Relaxed structures: I4/mmm Ba2ZrS4(001) on P63/mmc Li3P(0001)

3 cells of Ba2ZrS4(001) on 5 of Li3P(0001), with [1-10] along [1-100]; the film is strained by +4.3% and +0.3% in the plane and −1.0% along its normal. The learned potential PET-MAD placed the film on the substrate, for up to three pairs of terminations. DFT then relaxed up to 6 Å on each side of the interface, with the rest of the substrate held and the rest of the film rigid, and the same atoms of each slab alone.

The interface (18 Ba, 90 Li, 30 P, 36 S and 9 Zr atoms), relaxed in r2SCAN+rVV10:
183
Lattice="0 7.3111 0 -10.5526 -3.6555 0 0 0 57.6" pbc="T T F"
Li -8.441 -2.435 6.88
Li -10.551 1.22 6.88
Li -6.33 1.22 6.88
Li -2.109 1.22 6.88
Li -4.22 4.876 6.88
P -6.332 -1.218 8.014
P -8.443 2.437 8.014
P -4.222 2.437 8.014
P -0.001 2.437 8.014
P -2.111 6.093 8.014
Li -8.443 0 8.127
Li -4.221 0 8.127
Li 0 0 8.127
Li -6.332 3.655 8.127
Li -2.111 3.655 8.127
Li -8.444 -2.437 9.303
Li -6.333 1.218 9.303
Li -2.112 1.218 9.303
Li -4.223 4.874 9.303
Li -0.002 4.874 9.303
Li -6.334 -1.218 10.539
Li -8.444 2.437 10.539
Li -4.223 2.437 10.539
Li -0.002 2.437 10.539
Li -2.113 6.093 10.539
P -8.442 -2.437 11.777
Li -8.442 0 11.777
Li -4.221 0 11.777
Li 0 0 11.777
P -6.332 1.219 11.777
P -2.111 1.219 11.777
Li -6.332 3.656 11.777
Li -2.111 3.656 11.777
P -4.221 4.874 11.777
P 0 4.874 11.777
Li -6.332 -1.218 13.028
Li -8.442 2.437 13.028
Li -4.221 2.437 13.028
Li 0 2.437 13.028
Li -2.111 6.093 13.028
Li -8.442 -2.437 14.293
Li -6.332 1.219 14.293
Li -2.111 1.219 14.293
Li -4.221 4.874 14.293
Li 0 4.874 14.293
P -6.332 -1.218 15.544
Li -8.442 0 15.544
Li -4.221 0 15.544
Li 0 0 15.544
P -8.442 2.437 15.544
P -4.221 2.437 15.544
P 0 2.437 15.544
Li -6.332 3.656 15.544
Li -2.111 3.656 15.544
P -2.111 6.093 15.544
Li -8.442 -2.437 16.795
Li -6.332 1.219 16.795
Li -2.111 1.219 16.795
Li -4.221 4.874 16.795
Li 0 4.874 16.795
Li -6.332 -1.218 18.06
Li -8.442 2.437 18.06
Li -4.221 2.437 18.06
Li 0 2.437 18.06
Li -2.111 6.093 18.06
P -8.442 -2.437 19.311
Li -8.442 0 19.311
Li -4.221 0 19.311
Li 0 0 19.311
P -6.332 1.219 19.311
P -2.111 1.219 19.311
Li -6.332 3.656 19.311
Li -2.111 3.656 19.311
P -4.221 4.874 19.311
P 0 4.874 19.311
Li -6.332 -1.218 20.562
Li -8.442 2.437 20.562
Li -4.221 2.437 20.562
Li 0 2.437 20.562
Li -2.111 6.093 20.562
Li -8.442 -2.437 21.827
Li -6.332 1.219 21.827
Li -2.111 1.219 21.827
Li -4.221 4.874 21.827
Li 0 4.874 21.827
P -6.342 -1.214 23.025
Li -8.449 0.003 23.03
P -4.207 2.441 23.025
Li -2.101 3.659 23.031
P -10.551 -1.226 23.143
Li -4.232 0.005 23.072
P -8.454 2.441 23.099
Li -10.551 3.646 23.107
Li -6.318 3.66 23.075
P -2.096 6.096 23.099
Li -6.392 1.25 24.232
Li -4.155 4.91 24.232
Li -8.337 -2.421 24.335
Li -2.21 1.233 24.335
Li -10.548 1.151 24.43
Li -6.216 -1.185 25.54
Li -4.333 2.474 25.538
Li -10.549 -1.762 25.625
Li -8.51 2.594 25.721
Li -2.033 6.249 25.723
Li -8.54 -0.04 26.4
Li -2 3.615 26.397
P -6.329 1.288 26.616
P -4.213 4.942 26.617
Li -4.222 0.068 26.751
Li -6.319 3.723 26.756
P -8.395 -2.411 26.944
P -2.146 1.244 26.944
P -10.547 1.168 27.156
Li -10.545 3.569 27.695
Li -10.551 -1.304 28.027
Li -6.594 -0.666 28.017
Li -3.947 2.986 28.015
Li -8.164 1.791 28.146
Li -2.378 5.443 28.147
S -10.544 -2.789 30.111
S -7.314 0.536 30.079
S -3.223 4.188 30.079
Ba -3.204 0.857 30.403
Ba -7.331 4.513 30.403
Ba -10.544 0.727 30.569
S -5.251 -1.098 32.478
S -5.283 2.557 32.479
Zr -7.01 0.722 32.617
S -8.776 2.561 32.612
Zr -3.523 4.377 32.617
S -1.758 6.216 32.61
Zr -10.543 -2.914 32.688
S -8.78 -1.122 32.756
S -1.753 2.535 32.757
Ba -10.542 0.702 34.817
Ba -3.507 0.702 34.817
Ba -7.024 4.358 34.817
S -10.546 -2.955 35.185
S -7.028 0.7 35.185
S -3.51 4.356 35.185
S -10.544 0.698 37.876
S -3.509 0.698 37.876
S -7.027 4.353 37.876
Ba -10.544 -2.953 38.244
Ba -7.026 0.703 38.244
Ba -3.509 4.359 38.244
S -8.785 -1.126 40.433
S -5.271 -1.124 40.433
Zr -10.544 0.702 40.433
Zr -3.509 0.702 40.433
S -8.788 2.532 40.433
S -5.268 2.529 40.433
S -1.753 2.532 40.433
Zr -7.026 4.358 40.433
S -1.75 6.185 40.433
Ba -10.542 -2.953 42.621
Ba -7.024 0.702 42.621
Ba -3.507 4.358 42.621
S -10.546 0.7 42.989
S -3.51 0.7 42.989
S -7.028 4.356 42.989
S -10.544 -2.958 45.679
S -7.027 0.698 45.679
S -3.509 4.353 45.679
Ba -10.544 0.703 46.048
Ba -3.509 0.703 46.048
Ba -7.026 4.359 46.048
S -8.783 -1.128 48.239
S -5.267 -1.127 48.239
S -8.784 2.528 48.239
S -5.266 2.528 48.239
S -1.749 2.528 48.239
S -1.748 6.183 48.239
Zr -10.538 -2.949 48.273
Zr -7.02 0.706 48.273
Zr -3.502 4.362 48.273
Ba -10.531 0.703 50.322
Ba -3.496 0.703 50.322
Ba -7.014 4.358 50.322
S -7.036 0.689 50.785
S -0.001 0.689 50.785
S -3.519 4.345 50.785

The strained slab of I4/mmm Ba2ZrS4(001) alone (18 Ba, 36 S and 9 Zr atoms), relaxed in r2SCAN+rVV10:
63
Lattice="0 7.3111 0 -10.5526 -3.6555 0 0 0 34.56" pbc="T T F"
S -10.536 -2.673 6.925
S -7.043 0.521 6.923
S -3.502 4.174 6.922
Ba -10.523 0.524 7.366
Ba -3.492 0.913 7.367
Ba -7.024 4.564 7.367
Zr -10.536 -2.931 9.439
Zr -7.02 0.742 9.435
S -8.788 2.55 9.376
Zr -3.499 4.398 9.433
S -1.732 6.205 9.369
S -5.219 -1.067 9.465
S -5.301 2.585 9.468
S -8.766 -1.111 9.566
S -1.752 2.549 9.561
Ba -10.537 0.72 11.661
Ba -3.502 0.72 11.661
Ba -7.019 4.376 11.661
S -10.54 -2.937 12.029
S -7.023 0.718 12.029
S -3.505 4.374 12.029
S -10.539 0.716 14.719
S -3.504 0.716 14.719
S -7.021 4.371 14.719
Ba -10.538 -2.935 15.088
Ba -7.021 0.721 15.088
Ba -3.503 4.376 15.088
S -8.78 -1.109 17.276
S -5.265 -1.106 17.276
Zr -10.539 0.72 17.276
Zr -3.503 0.72 17.276
S -8.783 2.55 17.276
S -5.262 2.547 17.276
S -1.748 2.55 17.276
Zr -7.021 4.376 17.276
S -1.745 6.203 17.276
Ba -10.537 -2.935 19.464
Ba -7.019 0.72 19.464
Ba -3.502 4.376 19.464
S -10.54 0.718 19.832
S -3.505 0.718 19.832
S -7.023 4.374 19.832
S -10.539 -2.94 22.523
S -7.021 0.716 22.523
S -3.504 4.371 22.523
Ba -10.538 0.721 22.891
Ba -3.503 0.721 22.891
Ba -7.021 4.376 22.891
Zr -10.532 -2.931 25.117
S -8.778 -1.11 25.082
S -5.262 -1.109 25.082
Zr -7.015 0.724 25.117
S -8.779 2.546 25.082
S -5.261 2.545 25.082
S -1.744 2.546 25.082
Zr -3.497 4.38 25.117
S -1.743 6.201 25.082
Ba -10.526 0.721 27.166
Ba -3.491 0.721 27.166
Ba -7.009 4.376 27.166
S -10.549 -2.949 27.629
S -7.031 0.707 27.629
S -3.514 4.363 27.629
